Relaxed crystal structures

LaFeRhSi2 (I-4m2), relaxed in r2SCAN:
{"group": "I-4m2", "cell": {"a": 4.121, "c": 10.161}, "sites": [["La", "2a", 0, 0, 0], ["Fe", "2c", 0, 0.5, 0.25], ["Rh", "2d", 0, 0.5, 0.75], ["Si", "4e", 0, 0, 0.3664]]}

LaFeRhSi2 (P4/nmm), relaxed in r2SCAN:
{"group": "P4/nmm", "origin": 2, "cell": {"a": 4.116, "c": 10.251}, "sites": [["La", "2c", 0.25, 0.25, 0.243], ["Fe", "2a", 0.75, 0.25, 0], ["Rh", "2b", 0.75, 0.25, 0.5], ["Si", "2c", 0.25, 0.25, 0.882], ["Si", "2c", 0.25, 0.25, 0.6203]]}

LaFeRhSi2 (P4/nmm), no spin, relaxed in r2SCAN:
{"group": "P4/nmm", "origin": 2, "cell": {"a": 4.076, "c": 10.218}, "sites": [["La", "2c", 0.25, 0.25, 0.2342], ["Fe", "2a", 0.75, 0.25, 0], ["Rh", "2b", 0.75, 0.25, 0.5], ["Si", "2c", 0.25, 0.25, 0.9006], ["Si", "2c", 0.25, 0.25, 0.6206]]}

Ce2NiRu3Si4 (P-4m2), relaxed in r2SCAN:
{"group": "P-4m2", "cell": {"a": 4.135, "c": 9.815}, "sites": [["Ce", "2g", 0, 0.5, 0.2532], ["Ni", "1a", 0, 0, 0], ["Ru", "1b", 0.5, 0.5, 0], ["Ru", "1c", 0.5, 0.5, 0.5], ["Ru", "1d", 0, 0, 0.5], ["Si", "2g", 0, 0.5, 0.6171], ["Si", "2g", 0, 0.5, 0.8809]]}
